Relaxed structures from a DFT study of the reaction SiHCl3(g) → SiHCl2* + Cl* (dissociative adsorption) at the two atoms of one dimer (bare Si and bare Si) on otherwise H-covered Si(001)-2×1, with one Ge atom in the nearest like top site that isn't bonded to the site

They can include metastable forms and reference structures, such as a clean host or a free molecule. Learned potentials proposed many of the starting structures, and made any amorphous part.

A slab (Cl3GeH47Si112), relaxed in r2SCAN+rVV10 with the first 64 atoms held:
163
Lattice="15.3748 0 0 0 15.3748 0 0 0 27.5" pbc="T T F"
H 1.922 0.789 6
H 5.766 0.789 6
H 9.609 0.789 6
H 13.453 0.789 6
H 1.922 3.055 6
H 5.766 3.055 6
H 9.609 3.055 6
H 13.453 3.055 6
H 1.922 4.633 6
H 5.766 4.633 6
H 9.609 4.633 6
H 13.453 4.633 6
H 1.922 6.899 6
H 5.766 6.899 6
H 9.609 6.899 6
H 13.453 6.899 6
H 1.922 8.476 6
H 5.766 8.476 6
H 9.609 8.476 6
H 13.453 8.476 6
H 1.922 10.742 6
H 5.766 10.742 6
H 9.609 10.742 6
H 13.453 10.742 6
H 1.922 12.32 6
H 5.766 12.32 6
H 9.609 12.32 6
H 13.453 12.32 6
H 1.922 14.586 6
H 5.766 14.586 6
H 9.609 14.586 6
H 13.453 14.586 6
Si 1.922 1.922 6.968
Si 5.766 1.922 6.968
Si 9.609 1.922 6.968
Si 13.453 1.922 6.968
Si 1.922 5.766 6.968
Si 5.766 5.766 6.968
Si 9.609 5.766 6.968
Si 13.453 5.766 6.968
Si 1.922 9.609 6.968
Si 5.766 9.609 6.968
Si 9.609 9.609 6.968
Si 13.453 9.609 6.968
Si 1.922 13.453 6.968
Si 5.766 13.453 6.968
Si 9.609 13.453 6.968
Si 13.453 13.453 6.968
Si 0 1.922 8.327
Si 3.844 1.922 8.327
Si 7.687 1.922 8.327
Si 11.531 1.922 8.327
Si 0 5.766 8.327
Si 3.844 5.766 8.327
Si 7.687 5.766 8.327
Si 11.531 5.766 8.327
Si 0 9.609 8.327
Si 3.844 9.609 8.327
Si 7.687 9.609 8.327
Si 11.531 9.609 8.327
Si 0 13.453 8.327
Si 3.844 13.453 8.327
Si 7.687 13.453 8.327
Si 11.531 13.453 8.327
Si 3.873 0 9.683
Si 7.652 0 9.683
Si 11.563 0 9.684
Si 15.341 -0.001 9.685
Si 3.883 3.845 9.688
Si 7.656 3.844 9.684
Si 11.57 3.842 9.68
Si 15.345 3.844 9.685
Si 3.877 7.688 9.685
Si 7.65 7.686 9.686
Si 11.556 7.687 9.688
Si 15.342 7.687 9.685
Si 3.879 11.529 9.686
Si 7.651 11.533 9.679
Si 11.572 11.533 9.677
Si 15.345 11.531 9.684
Si 9.617 3.836 10.948
Si 9.614 11.547 10.935
Si 1.92 -0.001 10.96
Si 9.607 0 10.956
Si 1.925 3.843 10.959
Si 1.921 7.688 10.961
Si 9.602 7.688 10.969
Si 1.923 11.529 10.96
Si 5.761 -0.001 11.122
Si 5.773 3.849 11.135
Si 13.455 3.842 11.127
Si 5.762 7.688 11.132
Si 13.448 7.688 11.124
Si 5.768 11.527 11.13
Si 13.456 11.532 11.126
Si 13.451 15.372 11.126
Si 1.92 1.922 12.276
Si 9.601 1.92 12.27
Si 1.925 5.764 12.275
Si 9.579 5.754 12.28
Si 1.919 9.609 12.279
Si 9.573 9.633 12.258
Si 1.92 13.452 12.275
Si 9.604 13.453 12.268
Si 5.761 1.919 12.525
Si 13.452 1.919 12.528
Si 5.779 5.771 12.543
Si 13.46 5.769 12.527
Si 5.776 9.607 12.539
Si 13.458 9.607 12.526
Si 5.761 13.453 12.524
Si 13.45 13.45 12.532
Si 11.417 9.656 13.747
Si 0.107 1.921 13.77
Si 3.732 1.921 13.769
Si 7.789 1.902 13.761
Si 11.416 1.913 13.759
Si 11.432 5.721 13.776
Si 0.114 5.764 13.773
Si 3.74 5.764 13.767
Si 7.803 5.839 13.805
Si 0.108 9.608 13.78
Si 3.738 9.61 13.766
Si 7.803 9.568 13.794
Si 7.791 13.446 13.76
Si 11.413 13.449 13.766
Si 0.107 13.451 13.77
Si 3.732 13.451 13.768
Si 10.447 7.694 14.538
Si 3.125 -0.001 14.988
Si 0.718 3.841 14.992
Si 3.128 3.844 14.99
Si 10.81 3.814 15.002
Ge 8.366 3.853 15.025
Si 0.739 7.684 14.985
Si 3.141 7.687 14.984
Si 0.717 11.532 14.995
Si 3.127 11.529 14.99
Si 8.368 11.522 14.983
Si 10.772 11.543 14.996
Si 0.716 15.373 14.989
Si 8.396 15.362 14.982
Si 10.804 15.37 14.985
Si 8.242 7.705 15.205
H 0.18 -0.001 16.383
H 3.659 -0.001 16.382
H 11.343 -0.001 16.377
H 0.179 3.846 16.385
H 3.661 3.843 16.384
H 11.391 3.806 16.375
H 13.301 6.008 16.401
H 0.238 7.674 16.39
H 3.666 7.687 16.381
H 0.181 11.533 16.388
H 3.662 11.531 16.383
H 7.846 11.543 16.382
H 11.33 11.521 16.379
H 7.86 15.364 16.375
H 7.841 3.824 16.468
Cl 12.835 8.75 17.154
Si 12.949 6.766 17.61
Cl 11.132 6.172 18.291
Cl 14.353 6.467 19.04

A slab (Cl3GeH47Si112), relaxed in r2SCAN+rVV10 with the first 64 atoms held:
163
Lattice="15.3748 0 0 0 15.3748 0 0 0 27.5" pbc="T T F"
H 1.922 0.789 6
H 5.766 0.789 6
H 9.609 0.789 6
H 13.453 0.789 6
H 1.922 3.055 6
H 5.766 3.055 6
H 9.609 3.055 6
H 13.453 3.055 6
H 1.922 4.633 6
H 5.766 4.633 6
H 9.609 4.633 6
H 13.453 4.633 6
H 1.922 6.899 6
H 5.766 6.899 6
H 9.609 6.899 6
H 13.453 6.899 6
H 1.922 8.476 6
H 5.766 8.476 6
H 9.609 8.476 6
H 13.453 8.476 6
H 1.922 10.742 6
H 5.766 10.742 6
H 9.609 10.742 6
H 13.453 10.742 6
H 1.922 12.32 6
H 5.766 12.32 6
H 9.609 12.32 6
H 13.453 12.32 6
H 1.922 14.586 6
H 5.766 14.586 6
H 9.609 14.586 6
H 13.453 14.586 6
Si 1.922 1.922 6.968
Si 5.766 1.922 6.968
Si 9.609 1.922 6.968
Si 13.453 1.922 6.968
Si 1.922 5.766 6.968
Si 5.766 5.766 6.968
Si 9.609 5.766 6.968
Si 13.453 5.766 6.968
Si 1.922 9.609 6.968
Si 5.766 9.609 6.968
Si 9.609 9.609 6.968
Si 13.453 9.609 6.968
Si 1.922 13.453 6.968
Si 5.766 13.453 6.968
Si 9.609 13.453 6.968
Si 13.453 13.453 6.968
Si 0 1.922 8.327
Si 3.844 1.922 8.327
Si 7.687 1.922 8.327
Si 11.531 1.922 8.327
Si 0 5.766 8.327
Si 3.844 5.766 8.327
Si 7.687 5.766 8.327
Si 11.531 5.766 8.327
Si 0 9.609 8.327
Si 3.844 9.609 8.327
Si 7.687 9.609 8.327
Si 11.531 9.609 8.327
Si 0 13.453 8.327
Si 3.844 13.453 8.327
Si 7.687 13.453 8.327
Si 11.531 13.453 8.327
Si 3.873 -0.001 9.681
Si 7.654 0 9.684
Si 11.564 -0.001 9.683
Si 15.341 -0.001 9.685
Si 3.882 3.846 9.688
Si 7.653 3.844 9.684
Si 11.568 3.842 9.679
Si 15.346 3.844 9.684
Si 3.877 7.687 9.686
Si 7.649 7.687 9.689
Si 11.553 7.687 9.689
Si 15.342 7.687 9.685
Si 3.88 11.53 9.686
Si 7.652 11.532 9.682
Si 11.572 11.534 9.676
Si 15.346 11.532 9.683
Si 9.614 3.834 10.947
Si 9.617 11.544 10.938
Si 1.921 0 10.958
Si 1.925 3.846 10.961
Si 1.922 7.687 10.96
Si 9.6 7.685 10.974
Si 1.924 11.532 10.958
Si 9.611 15.372 10.956
Si 13.455 3.839 11.122
Si 5.77 3.852 11.139
Si 5.761 7.686 11.136
Si 13.447 7.688 11.121
Si 5.768 11.526 11.132
Si 13.456 11.537 11.121
Si 5.76 15.373 11.121
Si 13.451 15.373 11.126
Si 1.92 1.922 12.274
Si 9.609 1.918 12.268
Si 9.574 5.748 12.282
Si 1.925 5.766 12.28
Si 1.922 9.61 12.274
Si 9.58 9.63 12.265
Si 1.92 13.453 12.274
Si 9.605 13.452 12.271
Si 5.758 1.918 12.522
Si 13.451 1.919 12.528
Si 13.46 5.766 12.518
Si 5.771 9.606 12.542
Si 13.461 9.613 12.518
Si 5.761 13.454 12.524
Si 13.451 13.452 12.531
Si 5.771 5.773 12.555
Si 7.79 1.895 13.746
Si 0.107 1.92 13.766
Si 3.731 1.922 13.768
Si 11.419 1.916 13.767
Si 11.434 5.715 13.765
Si 0.108 5.765 13.768
Si 3.732 5.769 13.784
Si 7.797 5.83 13.814
Si 0.109 9.613 13.768
Si 3.731 9.609 13.77
Si 7.802 9.581 13.791
Si 11.431 9.666 13.757
Si 7.79 13.447 13.762
Si 0.108 13.453 13.769
Si 3.732 13.453 13.769
Si 11.415 13.453 13.768
Si 10.474 7.693 14.527
Si 0.716 0 14.988
Si 3.124 0 14.988
Si 0.711 3.841 14.987
Si 3.118 3.841 14.992
Ge 8.369 3.835 15.016
Si 10.81 3.82 15.008
Si 0.706 7.689 14.987
Si 3.112 7.694 14.995
Si 0.717 11.533 14.989
Si 3.125 11.531 14.989
Si 8.369 11.527 14.988
Si 10.774 11.55 15.003
Si 8.396 15.366 14.982
Si 10.804 15.373 14.988
Si 8.271 7.714 15.172
H 0.178 0.001 16.381
H 3.659 0.001 16.382
H 7.856 0.004 16.374
H 0.172 3.842 16.379
H 3.637 3.825 16.39
H 11.368 3.842 16.392
H 0.163 7.69 16.377
H 3.626 7.711 16.395
H 0.178 11.53 16.382
H 3.658 11.532 16.383
H 7.846 11.543 16.387
H 11.329 11.526 16.388
H 11.34 15.373 16.381
H 7.848 3.742 16.457
Cl 5.793 5.842 17.479
H 8.68 5.887 17.713
Si 7.502 6.038 18.571
Cl 7.527 7.866 19.452
Cl 7.532 4.59 19.998

A slab (Cl3GeH47Si112), relaxed in r2SCAN+rVV10 with the first 64 atoms held:
163
Lattice="15.3748 0 0 0 15.3748 0 0 0 27.5" pbc="T T F"
H 1.922 0.789 6
H 5.766 0.789 6
H 9.609 0.789 6
H 13.453 0.789 6
H 1.922 3.055 6
H 5.766 3.055 6
H 9.609 3.055 6
H 13.453 3.055 6
H 1.922 4.633 6
H 5.766 4.633 6
H 9.609 4.633 6
H 13.453 4.633 6
H 1.922 6.899 6
H 5.766 6.899 6
H 9.609 6.899 6
H 13.453 6.899 6
H 1.922 8.476 6
H 5.766 8.476 6
H 9.609 8.476 6
H 13.453 8.476 6
H 1.922 10.742 6
H 5.766 10.742 6
H 9.609 10.742 6
H 13.453 10.742 6
H 1.922 12.32 6
H 5.766 12.32 6
H 9.609 12.32 6
H 13.453 12.32 6
H 1.922 14.586 6
H 5.766 14.586 6
H 9.609 14.586 6
H 13.453 14.586 6
Si 1.922 1.922 6.968
Si 5.766 1.922 6.968
Si 9.609 1.922 6.968
Si 13.453 1.922 6.968
Si 1.922 5.766 6.968
Si 5.766 5.766 6.968
Si 9.609 5.766 6.968
Si 13.453 5.766 6.968
Si 1.922 9.609 6.968
Si 5.766 9.609 6.968
Si 9.609 9.609 6.968
Si 13.453 9.609 6.968
Si 1.922 13.453 6.968
Si 5.766 13.453 6.968
Si 9.609 13.453 6.968
Si 13.453 13.453 6.968
Si 0 1.922 8.327
Si 3.844 1.922 8.327
Si 7.687 1.922 8.327
Si 11.531 1.922 8.327
Si 0 5.766 8.327
Si 3.844 5.766 8.327
Si 7.687 5.766 8.327
Si 11.531 5.766 8.327
Si 0 9.609 8.327
Si 3.844 9.609 8.327
Si 7.687 9.609 8.327
Si 11.531 9.609 8.327
Si 0 13.453 8.327
Si 3.844 13.453 8.327
Si 7.687 13.453 8.327
Si 11.531 13.453 8.327
Si 3.874 0 9.682
Si 7.654 0 9.685
Si 11.563 0 9.685
Si 15.34 0 9.685
Si 3.882 3.845 9.688
Si 7.653 3.843 9.683
Si 11.568 3.841 9.68
Si 15.345 3.843 9.684
Si 3.877 7.688 9.684
Si 7.649 7.687 9.686
Si 11.556 7.688 9.686
Si 15.343 7.688 9.684
Si 3.881 11.529 9.687
Si 7.653 11.531 9.682
Si 11.57 11.533 9.678
Si 15.346 11.531 9.684
Si 9.613 3.831 10.945
Si 9.616 11.542 10.942
Si 1.921 0 10.959
Si 9.609 0 10.96
Si 1.924 3.844 10.959
Si 1.922 7.688 10.959
Si 9.602 7.688 10.965
Si 1.925 11.53 10.959
Si 13.45 -0.001 11.128
Si 13.454 3.84 11.124
Si 5.771 3.85 11.136
Si 5.761 7.689 11.132
Si 13.449 7.689 11.12
Si 5.769 11.524 11.135
Si 13.455 11.535 11.123
Si 5.762 15.373 11.122
Si 1.92 1.922 12.274
Si 9.604 1.921 12.277
Si 1.923 5.766 12.275
Si 9.575 5.751 12.265
Si 1.923 9.609 12.276
Si 9.574 9.625 12.266
Si 1.921 13.453 12.275
Si 9.606 13.452 12.271
Si 5.761 1.919 12.524
Si 13.45 1.921 12.531
Si 5.775 5.775 12.543
Si 13.459 5.769 12.518
Si 5.778 9.604 12.546
Si 13.459 9.609 12.521
Si 5.763 13.452 12.525
Si 13.45 13.452 12.531
Si 0.108 1.921 13.768
Si 3.732 1.922 13.768
Si 7.787 1.902 13.762
Si 11.417 1.921 13.773
Si 11.424 5.724 13.751
Si 0.109 5.765 13.769
Si 3.735 5.769 13.77
Si 7.803 5.847 13.793
Si 0.109 9.61 13.771
Si 3.736 9.607 13.771
Si 7.807 9.559 13.804
Si 11.423 9.656 13.752
Si 7.792 13.443 13.762
Si 0.108 13.453 13.768
Si 3.733 13.452 13.768
Si 11.415 13.45 13.768
Si 10.464 7.69 14.557
Si 0.716 0 14.988
Si 3.125 0 14.987
Si 0.717 3.843 14.988
Si 3.126 3.845 14.987
Si 10.805 3.834 15.004
Ge 8.36 3.86 15.014
Si 0.714 7.687 14.99
Si 3.122 7.688 14.992
Si 0.717 11.532 14.989
Si 3.126 11.53 14.988
Si 8.371 11.518 14.986
Si 10.778 11.543 15.001
Si 8.396 15.362 14.983
Si 10.804 15.372 14.989
Si 8.238 7.695 15.223
H 0.18 -0.001 16.381
H 3.659 0 16.381
H 0.179 3.845 16.381
H 3.658 3.843 16.382
H 11.369 3.864 16.386
H 0.173 7.686 16.382
H 3.652 7.687 16.388
H 0.179 11.531 16.382
H 3.659 11.533 16.383
H 7.845 11.549 16.384
H 11.344 11.524 16.381
H 7.859 15.364 16.377
H 11.339 15.37 16.383
H 7.832 3.837 16.458
Cl 12.038 7.649 17.211
H 9.511 6.654 18.177
Si 10.473 7.697 18.543
Cl 9.622 9.532 18.485
Cl 11.225 7.348 20.394
